Relaxed structures from a DFT study of Sn on B's site in Al7BN8 (Cm)

They can include metastable forms and reference structures, such as a clean host or a free molecule. Learned potentials proposed many of the starting structures, and made any amorphous part.

A periodic cell (Al105B14N120Sn, atomic moments summing to 0.7 μB), relaxed in r2SCAN:
240
Lattice="9.7746 -9.1373 5.2844 -9.7746 -9.1373 -5.2844 4.8652 -9.1373 -10.5552" pbc="T T T"
N -1.668 -20.168 -13.315
N -1.668 -16.382 -13.316
Al -4.947 -16.681 -13.158
Al 0.047 -22.876 -13.128
Al 0.046 -13.674 -13.128
Sn -2.383 -18.275 -12.408
N 0.854 -21.368 -12.266
N 0.55 -18.275 -12.289
N -4.245 -15.223 -12.275
N 0.853 -15.182 -12.267
Al -2.402 -15.067 -12.265
N 2.984 -21.332 -10.665
N 2.984 -15.218 -10.665
N -1.925 -12.173 -10.668
Al -4.917 -15.23 -10.556
Al -0.031 -12.179 -10.552
N 3.118 -24.366 -10.528
Al 0.116 -21.327 -10.528
Al 4.875 -21.326 -10.543
Al 0.042 -18.275 -10.481
N 3.095 -18.275 -10.535
N -1.773 -15.229 -10.532
Al 0.115 -15.223 -10.528
Al 4.874 -15.224 -10.544
N 3.118 -12.183 -10.528
Al 4.867 -9.138 -10.534
N -1.831 -18.275 -10.344
Al 2.447 -10.699 -9.653
N 5.488 -25.904 -9.619
Al 2.476 -22.877 -9.637
N 5.493 -22.823 -9.625
N 0.627 -19.798 -9.616
Al 2.5 -19.781 -9.632
N 5.473 -19.819 -9.627
N 0.627 -16.752 -9.616
Al 2.499 -16.769 -9.632
N -4.302 -16.729 -9.627
Al -2.417 -16.677 -9.552
N 5.473 -16.73 -9.627
N -4.285 -13.736 -9.642
Al -2.405 -13.725 -9.633
N 0.594 -13.674 -9.629
Al 2.476 -13.673 -9.637
N 5.493 -13.728 -9.625
N 0.579 -10.682 -9.637
N 5.488 -10.646 -9.618
Al 4.934 -22.839 -7.852
Al -4.823 -13.699 -7.863
Al 0.053 -13.721 -7.85
Al 4.933 -13.712 -7.852
Al -4.819 -10.671 -7.862
Al 4.828 -10.732 -7.874
Al 0.064 -10.648 -7.852
N 3.019 -22.96 -7.796
N 7.902 -22.596 -7.78
N 7.906 -19.895 -7.792
Al 0.065 -19.817 -7.841
Al 4.938 -19.781 -7.846
Al 9.823 -19.8 -7.845
N 3.026 -19.67 -7.789
N 3.026 -16.88 -7.789
Al 4.939 -16.77 -7.845
Al 9.823 -16.75 -7.845
Al 0.065 -16.734 -7.841
N 7.906 -16.656 -7.792
N 7.903 -13.955 -7.78
N -1.858 -13.834 -7.794
N 3.018 -13.589 -7.796
N -6.735 -10.784 -7.809
N 2.952 -10.83 -7.808
N -1.853 -10.535 -7.798
N 2.952 -7.445 -7.808
N -1.857 -16.597 -7.742
N 0.647 -21.325 -6.978
Al 2.486 -21.318 -6.973
N 5.685 -21.308 -7.009
B 7.332 -21.287 -7.011
N 10.419 -21.306 -6.979
N 0.804 -18.275 -7.007
B 2.442 -18.275 -6.992
N 5.526 -18.275 -6.982
Al 7.363 -18.275 -6.967
N 10.583 -18.275 -6.999
B 7.333 -15.263 -7.011
N -4.077 -15.229 -7.006
B -2.437 -15.232 -6.971
N 0.647 -15.225 -6.978
Al 2.487 -15.233 -6.973
N 5.685 -15.242 -7.009
N 10.419 -15.244 -6.979
Al 7.372 -12.347 -6.981
B -7.311 -12.208 -7.012
N -4.23 -12.188 -7.009
Al -2.391 -12.185 -6.983
N 0.791 -12.193 -7.007
B 2.409 -12.184 -7.005
N 5.529 -12.19 -6.99
N -4.064 -9.137 -7.027
B -2.428 -9.137 -7.007
N 0.663 -9.138 -6.997
Al 2.513 -9.138 -6.972
N 5.23 -9.138 -6.992
N -6.785 -12.223 -5.479
N 2.967 -18.275 -5.398
N 12.738 -18.275 -5.373
N -1.918 -15.223 -5.375
N 7.849 -15.24 -5.384
N 2.957 -12.176 -5.396
N -1.876 -9.137 -5.421
N 2.957 -6.098 -5.397
N 3.128 -21.321 -5.251
Al 5.005 -21.317 -5.251
Al 4.867 -18.275 -5.268
Al 9.87 -18.275 -5.25
Al -0.017 -15.23 -5.264
N 3.128 -15.228 -5.251
Al 5.005 -15.232 -5.251
Al 9.744 -15.234 -5.268
Al -4.882 -12.185 -5.292
N -1.752 -12.198 -5.26
Al 0.114 -12.197 -5.252
Al 4.858 -12.181 -5.272
Al -4.73 -9.138 -5.265
Al 0.011 -9.137 -5.282
Al 0.113 -6.078 -5.252
Al 0.121 -18.275 -5.245
N 8 -18.275 -5.244
N 8.002 -12.184 -5.248
N -6.623 -9.138 -5.245
N 3.023 -9.137 -5.198
Al 4.87 -9.138 -5.179
Al -7.263 -10.707 -4.454
Al -7.263 -7.568 -4.455
Al 2.489 -19.829 -4.363
N 5.489 -19.772 -4.353
Al 7.369 -19.763 -4.353
Al -2.395 -16.783 -4.352
N 5.489 -16.778 -4.353
Al 7.369 -16.787 -4.353
Al 2.489 -16.72 -4.363
N 10.354 -16.73 -4.353
Al 12.222 -16.714 -4.369
N -4.287 -13.681 -4.35
Al -2.401 -13.67 -4.354
N 0.609 -13.735 -4.352
Al 2.486 -13.736 -4.37
N 5.489 -13.676 -4.358
N -4.206 -10.688 -4.409
Al -2.346 -10.686 -4.394
N -4.207 -7.587 -4.41
Al -2.347 -7.589 -4.394
N 0.609 -4.54 -4.351
Al 2.486 -4.538 -4.37
N 0.607 -19.822 -4.35
N 0.607 -16.727 -4.35
Al 7.37 -13.687 -4.35
N 10.368 -13.739 -4.345
N 5.473 -10.683 -4.343
Al 7.358 -10.735 -4.268
N 0.572 -10.647 -4.343
Al 2.443 -10.644 -4.338
N 0.572 -7.627 -4.344
Al 2.443 -7.63 -4.338
Al 0.077 -16.766 -2.57
Al 9.839 -16.765 -2.567
Al 4.956 -16.74 -2.578
Al 0.076 -13.696 -2.576
Al 4.952 -13.711 -2.578
Al 9.827 -13.691 -2.566
Al -4.693 -10.753 -2.636
Al 0.049 -10.671 -2.563
Al 4.937 -10.65 -2.557
Al 0.049 -7.604 -2.564
Al 4.937 -7.623 -2.557
Al -4.694 -7.523 -2.636
Al 0.075 -4.579 -2.576
N -1.842 -16.882 -2.51
N 7.921 -16.876 -2.513
N 3.04 -16.628 -2.525
N 3.035 -13.814 -2.537
N -1.836 -13.589 -2.514
N 7.916 -13.578 -2.51
N -1.869 -10.78 -2.517
N 7.917 -10.814 -2.457
N 3.024 -10.534 -2.509
N 3.024 -7.74 -2.509
N -1.87 -7.495 -2.518
N -1.837 -4.686 -2.514
N 3.035 -4.46 -2.537
N 0.665 -18.275 -1.696
Al 2.51 -18.275 -1.703
Al -2.381 -15.234 -1.7
N 0.821 -15.226 -1.736
B 2.463 -15.204 -1.729
N 5.545 -15.223 -1.725
Al 7.383 -15.227 -1.699
N 10.566 -15.22 -1.722
B 12.184 -15.228 -1.721
B -2.417 -12.221 -1.696
N 0.654 -12.182 -1.709
Al 2.495 -12.181 -1.698
N 5.698 -12.182 -1.722
B 7.337 -12.179 -1.687
Al -2.421 -9.137 -1.704
N 0.812 -9.137 -1.73
B 2.446 -9.137 -1.706
N 5.538 -9.137 -1.705
Al 7.379 -9.137 -1.676
B -2.417 -6.054 -1.696
N 0.653 -6.093 -1.709
Al 2.494 -6.093 -1.699
Al -2.381 -3.04 -1.7
N 0.821 -3.049 -1.736
N 2.989 -15.189 -0.195
N 7.857 -12.189 -0.091
N 2.976 -9.137 -0.115
Al 0.129 -15.222 0.021
Al 4.892 -15.227 -0.007
N 8.022 -15.213 0.024
N 3.133 -12.172 0.027
Al 5.009 -12.18 0.033
Al 9.758 -12.183 0.021
Al 0.117 -9.137 0.024
Al 4.877 -9.138 0.014
N 8.018 -9.137 0.045
N 3.132 -6.103 0.026
Al 5.009 -6.095 0.033
Al 0.129 -3.053 0.02
Al 2.509 -13.665 0.915
N 5.487 -13.732 0.934
Al 7.373 -13.742 0.931
Al 2.492 -10.684 0.921
N 5.498 -10.633 0.933
Al 7.379 -10.629 0.933
Al 2.492 -7.591 0.921
N 5.498 -7.642 0.933
Al 2.509 -4.611 0.915
Al 9.851 -10.647 2.715
N 7.933 -10.531 2.774
B 7.347 -9.137 3.574

A periodic cell (Al42B5N48Sn, charge +1), relaxed in HSE06:
96
Lattice="9.7657 0 0.0055 4.8829 -9.1373 0.0027 -0.0177 0 -10.5579" pbc="T T T"
Al -0.003 0 -10.555
Al 5.007 -6.082 -10.543
N 12.904 -6.095 -10.539
Al 9.89 -3.056 -10.54
N 8.021 -3.043 -10.542
N 3.117 0 -10.51
Al 5.005 0 -10.545
Al 7.367 -7.572 -9.738
N 10.392 -7.585 -9.678
Al 12.253 -7.588 -9.684
Al 2.485 -1.566 -9.741
N 5.51 -1.553 -9.681
Al 7.371 -1.55 -9.687
N 5.488 -7.633 -9.624
Al 2.487 -4.625 -9.648
N 10.371 -4.595 -9.623
N 5.489 -4.543 -9.626
Al 7.37 -4.513 -9.645
N 10.371 -1.505 -9.622
N 8.036 -7.438 -7.967
N 3.154 -1.7 -7.97
Al 4.831 -7.559 -7.883
Al 9.94 -7.549 -7.898
Al 4.945 -4.596 -7.855
Al 9.828 -4.543 -7.852
Al 5.058 -1.59 -7.902
Al 9.714 -1.58 -7.881
N 12.709 -7.486 -7.805
N 3.033 -4.767 -7.796
N 7.915 -4.37 -7.792
N 7.828 -1.651 -7.808
N 5.538 -6.113 -6.998
N 10.596 -6.056 -6.992
B 12.206 -6.087 -6.994
Al 7.374 -5.973 -6.985
Al 2.491 -3.165 -6.987
N 5.714 -3.082 -6.994
B 7.322 -3.051 -6.996
N 10.421 -3.025 -6.996
N 0.494 0 -7.013
Sn 2.534 -0.001 -7.023
N 5.434 -0.001 -6.989
Al 7.332 0 -6.972
N 12.751 -6.095 -5.401
N 7.869 -3.043 -5.404
Al 4.88 -6.099 -5.275
N 8.003 -6.103 -5.258
N 3.121 -3.036 -5.261
Al 9.763 -3.04 -5.273
Al 9.889 -6.081 -5.245
Al 5.006 -3.057 -5.247
Al 0.007 0 -5.197
Al 4.968 0 -5.176
N 7.921 -0.001 -5.229
N 3.08 -0.001 -5.062
N 5.498 -4.605 -4.361
Al 7.38 -4.592 -4.365
Al 2.497 -4.546 -4.368
N 10.381 -4.533 -4.358
N 5.487 -7.601 -4.349
N 10.394 -7.602 -4.326
Al 12.256 -7.621 -4.334
Al 7.37 -7.531 -4.255
Al 2.487 -1.607 -4.258
N 5.512 -1.536 -4.328
Al 7.374 -1.517 -4.337
N 10.37 -1.537 -4.347
Al 4.959 -7.625 -2.559
Al 9.852 -7.588 -2.553
Al 4.966 -4.563 -2.583
Al 9.849 -4.575 -2.58
Al 4.97 -1.55 -2.556
Al 9.842 -1.513 -2.556
N 12.813 -7.747 -2.502
N 7.932 -7.453 -2.458
N 7.93 -4.691 -2.531
N 3.048 -4.447 -2.534
N 3.049 -1.684 -2.461
N 7.931 -1.39 -2.505
N 5.72 -6.088 -1.735
B 7.356 -6.065 -1.713
N 10.444 -6.075 -1.71
Al 12.279 -6.087 -1.702
B 2.473 -3.072 -1.716
N 5.561 -3.062 -1.713
Al 7.397 -3.05 -1.705
N 10.603 -3.049 -1.732
N 0.679 0 -1.71
Al 2.516 0 -1.694
N 5.715 0 -1.74
B 7.35 0 -1.722
N 7.871 -6.042 -0.158
N 2.989 -3.096 -0.161
N 7.886 0 -0.136
Al 9.773 -6.076 -0.007
Al 4.891 -3.063 -0.01

A periodic cell (Al42B5N48Sn, net moment 1 μB), relaxed in HSE06:
96
Lattice="9.7657 0 0.0055 4.8829 -9.1373 0.0027 -0.0177 0 -10.5579" pbc="T T T"
Al 5.011 -6.08 -10.539
N 12.907 -6.09 -10.538
N 8.025 -3.05 -10.541
Al 9.894 -3.059 -10.537
Al 0.009 -0.001 -10.545
N 3.125 -0.001 -10.516
Al 5.011 -0.001 -10.547
Al 7.377 -7.568 -9.72
N 10.414 -7.589 -9.694
Al 12.265 -7.588 -9.684
Al 2.495 -1.573 -9.722
N 5.532 -1.55 -9.697
Al 7.383 -1.551 -9.687
N 5.487 -7.628 -9.619
Al 2.49 -4.619 -9.64
N 10.371 -4.6 -9.621
N 5.488 -4.54 -9.623
Al 7.373 -4.521 -9.637
N 10.37 -1.512 -9.617
N 8.109 -7.259 -8.03
N 3.231 -1.888 -8.036
Al 4.824 -7.559 -7.871
Al 9.95 -7.533 -7.908
Al 5.07 -1.609 -7.912
Al 9.708 -1.579 -7.869
N 12.701 -7.484 -7.806
N 3.029 -4.808 -7.787
Al 4.936 -4.585 -7.85
Al 9.82 -4.555 -7.847
N 7.912 -4.333 -7.782
N 7.819 -1.655 -7.81
Sn 2.518 -0.003 -7.13
N 5.538 -6.105 -6.995
N 10.611 -6.055 -6.98
B 12.208 -6.099 -7.001
Al 7.377 -5.942 -6.986
Al 2.495 -3.199 -6.99
N 5.731 -3.088 -6.984
B 7.326 -3.043 -7.003
N 10.422 -3.034 -6.993
N 0.377 0.001 -6.991
N 5.446 -0.002 -7.008
Al 7.351 -0.002 -6.968
N 12.755 -6.105 -5.388
N 7.873 -3.035 -5.39
Al 4.881 -6.101 -5.272
N 7.998 -6.091 -5.253
Al 5 -3.057 -5.251
N 3.116 -3.05 -5.256
Al 9.765 -3.038 -5.269
Al 9.882 -6.084 -5.248
Al -0.009 -0.001 -5.189
Al 4.944 -0.002 -5.203
N 7.898 -0.001 -5.206
N 3.067 -0.001 -5.079
Al 2.496 -4.555 -4.366
N 5.497 -4.602 -4.358
Al 7.379 -4.585 -4.363
N 10.38 -4.538 -4.356
N 5.48 -7.601 -4.34
N 10.381 -7.606 -4.329
Al 12.243 -7.622 -4.328
Al 7.367 -7.544 -4.277
Al 2.485 -1.595 -4.28
N 5.499 -1.535 -4.332
Al 7.361 -1.518 -4.33
N 10.364 -1.538 -4.338
Al 4.957 -7.624 -2.555
Al 9.843 -7.59 -2.557
Al 4.962 -4.565 -2.582
Al 9.844 -4.576 -2.58
Al 4.96 -1.55 -2.56
Al 9.841 -1.515 -2.552
N 12.809 -7.749 -2.496
N 7.924 -7.449 -2.468
N 7.928 -4.686 -2.534
N 3.046 -4.454 -2.537
N 3.041 -1.69 -2.471
N 7.927 -1.391 -2.499
N 5.714 -6.087 -1.735
B 7.358 -6.069 -1.715
N 10.44 -6.077 -1.711
Al 12.277 -6.087 -1.698
B 2.475 -3.071 -1.718
N 5.557 -3.062 -1.714
Al 7.394 -3.052 -1.701
N 10.597 -3.052 -1.733
N 0.68 -0.001 -1.707
Al 2.518 -0.001 -1.697
N 5.714 -0.001 -1.746
B 7.354 -0.001 -1.72
N 7.865 -6.043 -0.18
N 2.982 -3.098 -0.184
N 7.899 -0.001 -0.136
Al 9.767 -6.084 -0.002
Al 4.884 -3.056 -0.005

A periodic cell (Al42B5N48Sn, charge -1), relaxed in HSE06:
96
Lattice="9.7657 0 0.0055 4.8829 -9.1373 0.0027 -0.0177 0 -10.5579" pbc="T T T"
Al 9.923 -3.044 -10.551
Al 4.905 -9.121 -10.541
Al 9.902 -9.121 -10.543
Al 5.005 -6.062 -10.532
N 12.899 -6.048 -10.524
Al 4.807 -3.022 -10.493
N 8.049 -3.038 -10.539
N 3.128 -0.012 -10.503
Al 7.376 -7.569 -9.71
N 10.388 -7.565 -9.68
Al 12.25 -7.555 -9.671
Al 2.529 -1.626 -9.721
N 5.596 -1.504 -9.72
Al 7.421 -1.529 -9.686
N 5.486 -7.612 -9.618
N 10.402 -4.57 -9.62
Al 2.547 -4.518 -9.596
N 5.501 -4.536 -9.63
Al 7.372 -4.501 -9.629
N 10.394 -1.496 -9.619
N 3.506 -2.591 -8.46
N 8.018 -7.353 -7.967
Al 5.047 -1.675 -7.963
Al 9.887 -7.575 -7.897
Al 4.806 -7.513 -7.867
Al 4.845 -4.496 -7.88
Al 9.747 -1.538 -7.863
N 12.675 -7.529 -7.803
Al 9.847 -4.551 -7.849
N 7.939 -4.35 -7.782
N 7.862 -1.659 -7.806
N 2.962 -4.938 -7.726
Al 2.521 -3.232 -7.054
Sn 2.504 -0.094 -7.13
N 5.265 -9.065 -6.986
B 12.172 -6.157 -6.998
N 10.557 -6.099 -6.978
N 5.502 -6.041 -7.007
Al 7.342 -5.944 -6.987
N 5.784 -3.081 -6.972
B 7.35 -3.048 -6.999
N 10.447 -3.015 -7.005
N 5.416 -0.053 -7.02
Al 7.329 -0.032 -6.973
N 12.735 -6.126 -5.368
N 7.893 -3.028 -5.377
Al 4.863 -6.076 -5.281
N 3.125 -3.027 -5.305
Al 5.013 -3.042 -5.264
Al 9.778 -3.023 -5.281
Al 4.866 -9.104 -5.198
N 12.769 -9.135 -5.205
N 7.975 -6.074 -5.247
Al 9.857 -6.085 -5.248
Al 4.922 -0.001 -5.206
N 7.937 -9.089 -5.059
N 5.491 -4.582 -4.351
Al 7.371 -4.57 -4.358
Al 2.495 -4.549 -4.406
N 10.377 -4.531 -4.375
N 10.362 -1.513 -4.359
N 5.465 -7.573 -4.335
N 10.368 -7.604 -4.327
Al 12.231 -7.622 -4.316
Al 7.351 -7.522 -4.265
Al 2.486 -1.566 -4.32
N 5.499 -1.526 -4.326
Al 7.361 -1.511 -4.327
Al 4.952 -7.605 -2.55
Al 9.836 -7.577 -2.554
Al 9.834 -4.562 -2.596
Al 4.955 -4.538 -2.572
N 3.038 -4.449 -2.588
Al 4.956 -1.543 -2.552
Al 9.835 -1.497 -2.571
N 12.804 -7.733 -2.485
N 7.918 -7.434 -2.451
N 7.919 -4.675 -2.525
N 3.036 -1.663 -2.523
N 7.923 -1.375 -2.496
B 2.465 -3.063 -1.778
N 10.573 -3.037 -1.774
N 5.564 -9.125 -1.709
N 10.596 -9.118 -1.743
B 12.24 -9.114 -1.71
N 5.711 -6.071 -1.727
B 7.355 -6.055 -1.701
N 10.437 -6.058 -1.716
Al 12.277 -6.054 -1.692
N 5.543 -3.045 -1.68
Al 7.38 -3.035 -1.683
Al 2.52 -0.004 -1.695
N 2.943 -3.086 -0.329
N 7.879 -6.033 -0.156
N 12.797 -9.104 -0.133
Al 9.785 -6.049 0.002

A periodic cell (Al42B5N48Sn, charge +1), relaxed in DD-RSH-CAM:
96
Lattice="9.7657 0 0.0055 4.8829 -9.1373 0.0027 -0.0177 0 -10.5579" pbc="T T T"
Al 5.003 -6.082 -10.543
N 12.901 -6.095 -10.539
Al 9.886 -3.056 -10.54
N 8.018 -3.043 -10.541
N 3.116 0 -10.509
Al 5.005 0 -10.543
Al 7.365 -7.573 -9.737
N 10.391 -7.584 -9.677
Al 12.251 -7.587 -9.684
Al 2.483 -4.625 -9.65
Al 2.483 -1.565 -9.74
N 5.509 -1.553 -9.68
Al 7.368 -1.55 -9.687
N 5.486 -7.632 -9.625
N 10.369 -4.594 -9.624
N 5.486 -4.543 -9.627
Al 7.366 -4.512 -9.648
N 10.369 -1.506 -9.623
N 8.037 -7.437 -7.968
N 3.155 -1.701 -7.972
Al 4.833 -7.558 -7.882
Al 9.94 -7.55 -7.897
Al 4.946 -4.597 -7.855
Al 9.829 -4.542 -7.853
Al 5.058 -1.588 -7.9
Al 9.716 -1.58 -7.88
N 12.713 -7.488 -7.806
N 3.032 -4.762 -7.797
N 7.914 -4.377 -7.794
N 7.831 -1.65 -7.809
N 5.539 -6.112 -6.997
N 10.596 -6.056 -6.993
B 12.207 -6.085 -6.996
Al 7.374 -5.977 -6.983
Al 2.492 -3.162 -6.986
N 5.714 -3.082 -6.996
B 7.323 -3.054 -6.998
N 10.422 -3.026 -6.995
N 0.49 0 -7.013
Sn 2.536 -0.001 -7.021
N 5.437 0 -6.989
Al 7.333 -0.001 -6.972
N 12.753 -6.095 -5.4
N 7.87 -3.043 -5.403
Al 4.881 -6.097 -5.274
N 8.003 -6.101 -5.256
N 3.12 -3.037 -5.259
Al 9.764 -3.041 -5.271
Al 9.889 -6.082 -5.245
Al 5.007 -3.056 -5.248
Al 0.009 0 -5.197
Al 4.968 -0.001 -5.176
N 7.923 0 -5.229
N 3.084 0 -5.058
N 5.5 -4.602 -4.361
Al 7.381 -4.591 -4.364
Al 2.498 -4.547 -4.367
N 10.383 -4.535 -4.359
N 5.487 -7.6 -4.348
N 10.395 -7.602 -4.325
Al 12.256 -7.622 -4.337
Al 7.37 -7.532 -4.256
Al 2.487 -1.606 -4.259
N 5.512 -1.535 -4.328
Al 7.373 -1.516 -4.339
N 10.37 -1.537 -4.346
Al 4.958 -7.625 -2.559
Al 9.854 -7.588 -2.552
Al 4.967 -4.563 -2.583
Al 9.849 -4.575 -2.581
Al 4.971 -1.55 -2.555
Al 9.842 -1.513 -2.556
N 12.812 -7.745 -2.505
N 7.932 -7.457 -2.461
N 7.931 -4.691 -2.531
N 3.049 -4.447 -2.534
N 3.049 -1.681 -2.464
N 7.931 -1.393 -2.507
N 5.718 -6.088 -1.733
B 7.356 -6.068 -1.71
N 10.444 -6.074 -1.712
Al 12.279 -6.086 -1.702
B 2.473 -3.07 -1.713
N 5.562 -3.062 -1.715
Al 7.396 -3.051 -1.705
N 10.601 -3.049 -1.731
N 0.679 0 -1.711
Al 2.514 0 -1.691
N 5.714 0 -1.738
B 7.351 0 -1.721
N 7.874 -6.045 -0.154
N 2.991 -3.094 -0.158
N 7.886 0 -0.132
Al 9.774 -6.076 -0.01
Al 4.892 -3.062 -0.013
Al 0.014 0 0.001

A periodic cell (Al42B5N48Sn, net moment 1 μB), relaxed in DD-RSH-CAM:
96
Lattice="9.7657 0 0.0055 4.8829 -9.1373 0.0027 -0.0177 0 -10.5579" pbc="T T T"
Al 5.008 -6.081 -10.539
N 12.904 -6.09 -10.538
N 8.021 -3.05 -10.541
Al 9.891 -3.059 -10.536
Al 0.01 -0.001 -10.545
N 3.126 -0.001 -10.517
Al 5.012 -0.002 -10.546
Al 7.378 -7.57 -9.715
N 10.413 -7.589 -9.692
Al 12.262 -7.588 -9.684
Al 2.495 -1.57 -9.718
N 5.532 -1.55 -9.696
Al 7.381 -1.552 -9.687
N 5.486 -7.627 -9.619
Al 2.488 -4.619 -9.643
N 10.37 -4.599 -9.622
N 5.486 -4.541 -9.624
Al 7.37 -4.521 -9.639
N 10.368 -1.513 -9.617
N 8.11 -7.26 -8.025
N 3.232 -1.886 -8.031
Al 4.824 -7.561 -7.87
Al 9.949 -7.532 -7.908
Al 4.937 -4.587 -7.851
Al 5.069 -1.611 -7.912
Al 9.708 -1.578 -7.867
N 12.703 -7.485 -7.807
N 3.029 -4.805 -7.788
Al 9.821 -4.553 -7.848
N 7.912 -4.336 -7.783
N 7.822 -1.654 -7.81
Sn 2.514 -0.003 -7.135
N 5.539 -6.105 -6.995
N 10.611 -6.055 -6.981
B 12.208 -6.097 -7.002
Al 7.379 -5.941 -6.987
Al 2.497 -3.2 -6.99
N 5.73 -3.088 -6.984
B 7.326 -3.045 -7.004
N 10.423 -3.034 -6.993
N 0.377 0.001 -6.988
N 5.447 -0.003 -7.009
Al 7.351 -0.001 -6.968
N 12.757 -6.104 -5.385
N 7.875 -3.036 -5.387
Al 4.883 -6.101 -5.271
N 7.998 -6.09 -5.253
N 3.116 -3.05 -5.256
Al 5.001 -3.057 -5.251
Al 9.766 -3.039 -5.269
Al 9.883 -6.084 -5.248
Al 4.943 -0.002 -5.205
N 7.898 -0.001 -5.206
Al 9.755 -0.001 -5.183
N 3.067 -0.001 -5.09
Al 2.496 -4.554 -4.365
N 5.498 -4.601 -4.358
Al 7.378 -4.586 -4.362
N 10.381 -4.539 -4.356
N 5.481 -7.602 -4.34
N 10.38 -7.607 -4.33
Al 12.241 -7.623 -4.329
Al 7.368 -7.546 -4.28
Al 2.486 -1.593 -4.283
N 5.498 -1.534 -4.332
Al 7.359 -1.517 -4.332
N 10.364 -1.538 -4.338
Al 4.958 -7.625 -2.556
Al 9.845 -7.59 -2.557
Al 4.963 -4.564 -2.582
Al 9.846 -4.576 -2.58
Al 4.962 -1.551 -2.56
Al 9.841 -1.515 -2.553
N 12.81 -7.746 -2.498
N 7.924 -7.453 -2.472
N 7.929 -4.685 -2.534
N 3.047 -4.455 -2.537
N 3.042 -1.686 -2.475
N 7.928 -1.393 -2.501
N 5.712 -6.087 -1.733
B 7.358 -6.072 -1.712
N 10.44 -6.078 -1.712
Al 12.277 -6.087 -1.698
B 2.475 -3.068 -1.715
N 5.557 -3.062 -1.714
Al 7.394 -3.052 -1.7
N 10.595 -3.052 -1.731
N 0.679 -0.001 -1.706
Al 2.516 -0.001 -1.694
N 5.713 -0.001 -1.744
B 7.354 -0.001 -1.719
N 7.867 -6.046 -0.177
N 2.984 -3.094 -0.181
N 7.9 -0.001 -0.133
Al 9.768 -6.084 -0.004
Al 4.885 -3.056 -0.006

A periodic cell (Al42B5N48Sn, charge -1), relaxed in DD-RSH-CAM:
96
Lattice="9.7657 0 0.0055 4.8829 -9.1373 0.0027 -0.0177 0 -10.5579" pbc="T T T"
Al 9.917 -3.045 -10.551
Al 4.905 -9.122 -10.541
Al 9.902 -9.122 -10.543
Al 5.002 -6.063 -10.532
N 12.897 -6.05 -10.524
Al 4.808 -3.023 -10.494
N 8.044 -3.038 -10.539
N 3.127 -0.013 -10.504
Al 7.376 -7.57 -9.708
N 10.387 -7.566 -9.68
Al 12.248 -7.556 -9.671
Al 2.531 -1.63 -9.719
N 5.596 -1.504 -9.72
Al 7.418 -1.529 -9.687
N 5.486 -7.612 -9.618
N 10.4 -4.57 -9.621
Al 2.544 -4.52 -9.598
N 5.499 -4.538 -9.632
Al 7.369 -4.501 -9.631
N 10.393 -1.499 -9.62
N 3.507 -2.588 -8.457
N 8.018 -7.351 -7.966
Al 5.048 -1.677 -7.965
Al 9.887 -7.573 -7.897
Al 4.804 -7.514 -7.866
Al 9.846 -4.55 -7.851
Al 4.845 -4.496 -7.881
Al 9.75 -1.538 -7.862
N 12.676 -7.527 -7.805
N 7.938 -4.351 -7.784
N 7.864 -1.656 -7.807
N 2.962 -4.933 -7.728
Al 2.524 -3.231 -7.057
Sn 2.5 -0.08 -7.121
N 5.264 -9.064 -6.984
B 12.172 -6.153 -7.001
N 10.556 -6.098 -6.979
N 5.503 -6.043 -7.007
Al 7.343 -5.941 -6.989
N 5.783 -3.08 -6.972
B 7.348 -3.048 -6.999
N 10.448 -3.016 -7.005
N 5.419 -0.052 -7.02
Al 7.331 -0.029 -6.974
N 12.737 -6.125 -5.367
N 7.896 -3.028 -5.375
Al 4.863 -6.077 -5.28
N 3.124 -3.029 -5.304
Al 5.014 -3.042 -5.263
Al 9.779 -3.023 -5.281
Al 4.863 -9.105 -5.198
N 12.769 -9.134 -5.205
N 7.975 -6.074 -5.247
Al 9.858 -6.084 -5.249
Al 4.923 -0.001 -5.206
N 7.94 -9.088 -5.055
N 5.493 -4.582 -4.352
Al 7.372 -4.57 -4.358
Al 2.495 -4.549 -4.404
N 10.378 -4.532 -4.374
N 10.364 -1.512 -4.36
N 5.468 -7.575 -4.336
N 10.369 -7.603 -4.328
Al 12.231 -7.621 -4.319
Al 7.353 -7.523 -4.263
Al 2.488 -1.565 -4.32
N 5.5 -1.526 -4.327
Al 7.36 -1.511 -4.329
Al 4.953 -7.606 -2.551
Al 9.837 -7.576 -2.555
Al 9.836 -4.563 -2.596
N 3.039 -4.451 -2.587
Al 4.955 -4.538 -2.573
Al 4.957 -1.544 -2.554
Al 9.836 -1.498 -2.571
N 12.805 -7.731 -2.488
N 7.919 -7.436 -2.452
N 7.92 -4.673 -2.526
N 3.037 -1.661 -2.524
N 7.924 -1.378 -2.498
B 2.466 -3.063 -1.773
N 10.571 -3.038 -1.772
N 5.563 -9.126 -1.709
N 10.594 -9.118 -1.742
B 12.24 -9.114 -1.71
N 5.709 -6.072 -1.726
B 7.354 -6.057 -1.699
N 10.438 -6.058 -1.716
Al 12.276 -6.054 -1.692
N 5.543 -3.045 -1.682
Al 7.38 -3.036 -1.684
Al 2.519 -0.004 -1.694
N 2.945 -3.086 -0.326
N 7.88 -6.035 -0.154
N 12.797 -9.105 -0.131
Al 9.785 -6.05 0.002
